Relaxed structures: amorphous Al68Si20Sc12 oxide

A learned potential made each cell by melting and quenching, and set its density. DFT then relaxed only the atoms.

A cell of the glass (Al20O48Sc4Si6), relaxed in r2SCAN:
78
Lattice="9.8426 0 0 0 9.8426 0 0 0 9.8426" pbc="T T T"
O 6.704 1.303 0.022
O 1.917 4.788 0.152
Al 7.235 9.467 0.202
O 9.619 1.885 0.741
O 4.328 3.156 0.741
O 2.359 7.197 0.892
O 6.241 5.998 0.956
Al 4.983 1.493 1.1
O 5.945 8.666 1.089
O 1.446 0.153 1.285
O 8.001 4.058 1.34
Sc 3.412 8.795 1.341
O 8.645 9.068 1.277
Sc 5.955 4.112 1.793
Al 1.656 5.629 1.794
O 0.017 6.604 1.835
Al 9.388 3.17 1.934
Si 6.079 7.293 1.93
Al 9.754 0.388 2.243
O 6.07 2.23 2.422
Si 8.93 7.776 2.362
O 4.074 0.621 2.508
O 0.823 4.136 2.594
O 4.668 7.319 2.738
O 7.449 7.31 2.848
O 9.394 1.845 3.156
O 2.768 5.339 3.23
O 9.56 8.8 3.514
O 5.737 5.056 3.812
Al 4.203 6.088 3.945
Si 3.529 0.987 4.015
O 2.398 2.125 3.975
Al 6.448 1.759 4.053
Al 1.853 3.828 4.121
O 7.435 0.418 4.275
O 7.519 3.063 4.731
O 3.269 9.428 4.746
O 4.8 1.84 4.844
Al 9.126 2.197 4.859
Al 6.928 4.688 5.134
Al 8.541 9.209 5.13
O 0.327 3.574 5.29
O 3.07 4.234 5.538
O 3.828 6.802 5.523
O 9.56 0.788 5.801
O 8.231 5.582 6.005
Al 4.267 3.062 6.074
O 7.072 8.426 6.073
Al 3.386 8.495 6.309
O 5.69 4.202 6.378
O 9.48 8.237 6.46
Al 9.564 4.484 6.738
Al 2.873 5.703 6.689
Al 0.555 9.673 7.048
O 2.315 9.826 7.13
O 6.874 1.197 7.177
Al 8.083 7.196 7.204
O 4.787 9.379 7.209
Si 6.43 9.469 7.196
O 1.238 5.195 7.273
O 2.594 7.318 7.541
O 4.002 2.402 7.652
Si 5.584 4.893 7.888
O 8.597 3.555 7.998
O 6.56 6.164 7.96
O 3.964 4.977 8.128
Al 3.528 0.79 8.158
Al 7.253 2.366 8.459
O 7.241 8.747 8.45
O 9.097 6.505 8.61
O 0.201 0.187 8.712
O 6.269 3.84 8.939
Sc 1.357 6.531 8.92
O 2.113 2.011 9.177
Al 3.103 3.572 9.325
Sc 7.879 5.209 9.484
O 4.055 0.339 9.799
Si 0.955 1.084 9.811

A cell of the glass (Al21O48Sc3Si6), relaxed in r2SCAN:
78
Lattice="9.8288 0 0 0 9.8288 0 0 0 9.8288" pbc="T T T"
Si 9.128 2.85 0.044
Al 1.484 5.142 0.155
Si 7.662 8.577 0.186
O 7.935 3.976 0.339
O 7.167 6.937 0.341
O 6.408 9.544 0.263
O 0.089 6.208 0.472
Al 3.451 8.562 0.562
Al 5.49 6.376 0.68
O 5.067 4.688 0.768
O 5.233 2.228 0.98
O 9.397 1.914 1.278
O 2.391 7.357 1.389
O 2.522 4.646 1.475
O 8.66 8.879 1.462
Al 5.761 0.632 1.618
Al 4.076 3.465 1.752
Sc 0.491 7.806 1.933
O 4.392 9.266 1.933
O 4.803 6.731 2.28
Al 8.976 0.635 2.382
Al 3.147 5.991 2.44
O 0.981 9.71 2.596
O 3.186 2.307 2.758
O 7.043 0.69 2.853
O 7.074 5.367 3.024
Al 2.177 0.947 3.377
O 4.153 4.558 3.381
O 9.433 6.724 3.4
Al 4.117 8.279 3.443
O 9.426 4.103 3.687
Si 8.481 5.372 3.802
Al 5.565 5.737 3.837
O 2.892 6.957 3.922
O 9.155 1.225 4.042
O 3.368 9.722 4.253
Al 3.065 3.359 4.397
O 5.49 7.555 4.407
O 1.675 2.195 4.619
Al 7.545 0.816 4.714
Al 9.804 2.723 4.673
O 7.944 8.617 4.855
O 7.233 2.575 5.147
Al 9.205 7.376 5.119
O 4.33 2.438 5.331
O 8.168 5.931 5.345
O 5.884 0.064 5.387
O 5.763 5.008 5.502
Si 6.444 8.35 5.488
Al 4.217 0.666 5.603
O 2.357 4.624 5.556
Al 2.345 6.464 5.576
Al 5.787 3.283 5.798
O 0.859 7.262 5.894
O 9.613 3.142 6.399
O 8.193 0.718 6.502
Al 6.748 5.824 6.845
O 3.559 6.913 6.754
O 6.483 7.559 6.845
Al 8.031 2.442 6.898
O 3.605 0.162 7.083
Sc 1.538 3.699 7.307
O 6.374 2.956 7.443
O 0.989 0.355 7.687
Al 9.142 0.261 7.877
O 7.982 5.345 7.957
Si 2.496 0.709 8.107
O 2.648 2.349 8.07
O 5.297 5.344 8.107
Si 3.912 6.22 8.13
O 8.596 1.921 8.633
O 2.54 5.366 8.566
O 8.567 8.693 8.716
Sc 6.046 3.493 9.338
O 0.547 3.769 9.312
O 4.311 7.256 9.428
O 2.777 0.029 9.553
Al 8.399 5.66 9.569

A cell of the glass (Al20O48Sc4Si6), relaxed in r2SCAN:
78
Lattice="9.8426 0 0 0 9.8426 0 0 0 9.8426" pbc="T T T"
O 6.605 8.973 0.121
Al 0.26 1.185 0.161
O 5.393 5.979 0.262
O 0.418 2.902 0.369
O 5.487 2.972 0.425
O 8.768 7.601 0.452
O 2.07 7.113 0.673
O 1.491 9.824 0.73
O 8.759 0.387 0.918
O 3.056 3.434 0.94
Al 9.236 4.138 1.067
Sc 4.161 7.265 1.14
Si 7.878 8.911 1.127
Al 0.423 6.805 1.224
Si 4.291 2.64 1.596
Sc 6.006 4.756 1.845
O 4.011 1.098 1.869
O 0.625 5.216 1.982
O 8.008 4.08 2.285
Al 1.101 9.632 2.497
O 0.317 8.009 2.593
O 4.991 8.427 2.577
O 4.149 5.808 2.658
O 7.658 8.562 2.709
O 5.041 3.349 2.822
O 6.863 6.091 3.042
Al 4.166 0.022 3.202
O 0.362 1.242 3.154
O 2.517 9.23 3.502
Al 6.256 7.662 3.604
Al 1.044 5.242 3.72
Al 7.975 4.886 3.864
Al 8.965 7.756 4.006
O 1.224 3.589 4.198
O 9.357 5.973 4.223
Si 0.177 2.357 4.3
Si 3.941 5.847 4.281
O 2.312 6.437 4.303
O 8.575 3.137 4.547
O 4.819 0.437 4.728
O 5.063 6.913 4.831
Al 2.088 8.155 4.866
O 7.443 7.761 5.033
O 0.352 8.474 5.131
O 3.812 4.64 5.321
O 7.044 4.928 5.447
O 0.364 1.561 5.752
O 6.603 1.876 6.012
Al 7.498 3.314 5.998
Si 5.162 1.186 6.097
Al 6.709 6.563 6.124
O 2.903 8.472 6.337
O 4.04 2.174 6.688
Al 3.36 3.779 6.772
Sc 0.105 9.543 6.815
Al 0.417 2.517 7.237
O 8.826 3.548 7.21
O 5.383 9.759 7.256
O 5.449 6.924 7.381
Al 4.272 8.324 7.376
O 1.738 3.544 7.505
O 8.065 6.354 7.584
O 8.178 9.056 7.695
O 6.15 4.107 7.909
O 3.578 4.894 8.198
O 0.437 1.105 8.257
Al 8.614 4.876 8.325
O 0.707 8.17 8.259
Al 6.768 0.001 8.428
Al 5.162 5.525 8.44
Al 8.868 7.634 8.503
O 7.12 1.661 8.678
O 3.696 8.376 9.046
Si 6.586 3.07 9.111
O 0.052 5.417 9.442
Al 2.002 8.516 9.419
Sc 1.997 4.315 9.461
O 7.801 4.047 9.682

A cell of the glass (Al20O48Sc4Si6), relaxed in r2SCAN:
78
Lattice="9.8426 0 0 0 9.8426 0 0 0 9.8426" pbc="T T T"
O 8.229 5.541 0.026
O 2.456 1.049 0.102
O 5.689 1.275 0.068
Si 7.262 6.777 0.129
O 2.771 3.728 0.235
Sc 4.266 0.112 0.346
O 0.328 3.505 0.339
Al 5.749 2.851 0.712
O 5.81 6.346 0.745
Si 4.217 6.495 0.785
O 3.676 7.993 1.079
Al 1.623 4.484 1.329
O 7.831 7.836 1.261
O 7.456 3.161 1.35
O 0.812 9.063 1.408
O 3.489 5.593 1.905
O 0.876 5.979 1.958
O 4.919 3.105 2.242
O 4.704 0.258 2.395
O 9.119 1.488 2.398
Sc 2.032 7.575 2.365
Al 0.17 0.109 2.773
Si 8.096 2.625 2.834
Si 7.776 7.69 2.864
O 1.906 3.872 2.963
Al 3.712 4.06 3.228
Al 5.108 1.673 3.387
O 6.261 7.739 3.443
O 8.791 3.812 3.641
O 8.324 6.35 3.601
Al 4.889 8.83 3.59
O 8.747 8.852 3.599
O 1.555 0.177 3.822
O 6.89 1.969 3.812
Sc 0.456 5.145 3.811
O 3.389 8.005 3.925
O 3.718 2.398 4.251
O 4.692 5.163 4.335
O 0.99 7.203 4.425
O 5.393 0.261 4.774
Al 2.504 1.279 4.787
Sc 6.626 5.738 4.797
Al 9.375 7.955 5.1
Al 2.229 8.379 5.299
O 2.27 4.724 5.411
Al 6.827 1.06 5.602
Al 3.849 5.675 5.839
O 3.123 0.059 5.949
O 1.314 2.104 5.851
O 8.475 1.612 6.145
O 6.912 4.154 6.053
O 8.104 7.238 6.06
O 0.462 9.114 6.061
O 5.646 6.821 6.249
O 9.812 4.256 6.332
Si 1.479 3.696 6.351
O 2.954 7.136 6.465
Al 8.362 3.376 6.632
Al 4.771 0.156 6.75
Al 0.189 0.871 6.723
O 6.603 9.327 6.695
O 5.613 1.818 6.777
Si 6.82 7.73 6.948
O 4.39 4.513 7.055
Al 5.877 3.496 7.452
O 2.108 3.502 7.832
Al 3.111 7.717 8.13
O 4.316 9.037 8.207
O 7.776 3.293 8.285
O 0.49 1.128 8.454
O 7.029 7.491 8.536
Al 3.639 4.384 8.671
O 1.628 8.273 8.73
O 3.612 6.19 9.093
O 5.29 3.809 9.158
Al 1.59 2.504 9.312
Al 1.198 9.657 9.595
Al 8.475 3.845 9.816

A cell of the glass (Al21O48Sc3Si6), relaxed in r2SCAN:
78
Lattice="9.8288 0 0 0 9.8288 0 0 0 9.8288" pbc="T T T"
O 5.713 8.892 0.112
Si 1.582 4.494 0.314
O 3.778 1.51 0.439
Al 5.498 4.513 0.357
Al 6.027 7.14 0.447
O 2.981 8.329 0.411
O 0.069 4.887 0.646
O 7.72 6.745 1.015
O 8.213 2.085 1.517
O 5.17 6.046 1.576
O 9.565 9.199 1.562
O 5.469 3.163 1.655
O 2.333 3.959 1.656
Al 4.223 1.89 2.147
Al 7.102 3.031 2.451
O 3.981 0.247 2.756
O 0.979 1.974 2.843
Al 7.979 6.402 2.761
Al 0.19 0.439 2.862
O 7.579 4.663 2.985
Si 1.883 3.267 3.08
Al 4.936 6.243 3.33
O 3.385 2.786 3.647
O 9.397 6.891 3.699
O 6.673 2.035 3.811
Al 3.087 9.045 3.835
O 1.277 9.153 3.832
O 3.615 7.267 3.92
O 6.611 6.785 3.967
O 8.688 0.111 4.118
O 1.328 4.39 4.055
O 5.15 4.684 4.164
Al 6.873 4.976 4.722
Al 0.198 5.512 4.689
Si 7.384 0.958 4.777
Al 9.676 8.493 4.864
O 6.202 9.63 5.082
Al 4.246 3.497 5.18
O 8.597 4.702 5.293
O 3.413 9.311 5.624
Sc 3.149 6.701 5.945
Al 6.563 7.988 5.919
O 0.989 6.384 5.986
O 8.309 7.765 5.991
O 7.896 1.752 6.072
O 4.576 2.093 6.251
O 5.237 6.854 6.345
Al 4.858 0.328 6.4
O 6.383 4.411 6.411
O 3.657 4.768 6.367
O 0.61 8.837 6.517
Sc 8.127 3.566 6.847
Al 2.196 9.572 6.987
O 1.85 1.52 7.14
Al 9.629 7.206 7.152
Al 5.182 5.27 7.432
O 6.191 9.168 7.376
O 2.656 7.732 7.705
O 3.85 0.238 8.038
O 8.81 5.88 8.012
Sc 3.591 2.373 8.24
Al 0.772 1.981 8.419
O 9.032 2.699 8.457
O 4.683 3.952 8.717
Si 6.757 9.634 8.814
O 5.753 6.12 8.933
O 6.654 1.377 9.021
O 1.793 3.301 9.041
O 8.224 9.01 9.06
Si 2.204 7.371 9.225
O 0.562 7.725 9.198
O 0.741 0.487 9.274
O 2.376 5.81 9.573
Al 7.836 2.474 9.731
Al 8.483 5.502 9.668
O 7.26 4.174 9.801
Si 9.678 9.117 9.819
Al 3.992 9.67 9.816

A cell of the glass (Al20O48Sc4Si6), relaxed in r2SCAN:
78
Lattice="9.8426 0 0 0 9.8426 0 0 0 9.8426" pbc="T T T"
Al 9.125 4.773 0.052
O 7.69 1.553 0.193
O 7.536 8.727 0.398
O 8.628 6.377 0.501
O 2.014 7.451 0.604
Al 8.635 0.213 0.831
O 2.258 0.299 0.776
O 6.045 3.504 0.975
Al 6.009 8.462 1.243
O 2.127 3.186 1.46
O 9.811 1.311 1.642
O 8.677 4.054 1.573
Al 1.715 1.477 1.914
O 5.957 6.968 2.161
O 5.741 0.02 2.299
Al 1.894 7.045 2.39
Al 8.997 2.619 2.488
O 3.109 5.608 2.495
Al 6.248 3.456 2.698
O 0.624 5.797 2.664
Sc 8.303 6.009 2.665
Al 1.753 4.397 2.908
O 8.205 9.45 2.859
O 7.362 2.071 3.002
O 3.424 8.014 2.955
Al 4.504 6.601 3.078
Si 6.877 0.482 3.34
O 1.02 8.383 3.409
O 2.25 1.031 3.533
O 0.44 3.185 3.497
O 6.965 4.792 3.612
O 4.99 3.326 3.948
Al 2.565 9.183 3.939
Al 9.293 8.77 4.164
O 8.435 7.159 4.416
O 2.49 3.931 4.543
O 9.55 0.803 4.779
O 4.728 6.215 4.811
O 6.539 0.438 4.903
Sc 1.251 2.238 5.053
Si 3.862 3.293 5.088
Al 6.117 4.743 5.245
O 3.051 8.75 5.586
O 3.392 1.899 5.747
O 6.973 3.059 5.988
Al 3.617 7.08 5.972
O 9.319 8.635 6.086
O 4.579 4.118 6.339
O 7.324 5.536 6.33
Al 8.277 7.094 6.301
Si 9.461 0.388 6.379
Al 6.644 1.305 6.463
O 0.037 4.113 6.54
O 1.078 0.951 6.844
Al 8.149 4.022 6.91
O 2.392 6.213 7.035
Sc 3.039 0.53 7.22
O 8.226 0.994 7.179
O 4.726 7.349 7.317
O 5.42 0.11 7.374
Al 0.841 5.415 7.437
O 9.379 6.603 7.744
O 7.264 7.946 7.748
Al 4.384 3.538 8.038
Si 5.721 8.47 7.998
O 3.003 2.486 8.44
O 5.826 2.618 8.361
O 2.484 8.784 8.399
O 7.982 3.904 8.774
Sc 3.426 6.85 8.884
O 0.929 4.645 9.135
O 3.731 4.825 9.13
Al 8.554 7.668 9.14
O 5.101 8.209 9.527
Si 6.876 2.839 9.587
Al 2.383 3.695 9.619
O 0.012 9.017 9.608
Si 1.659 8.928 9.79
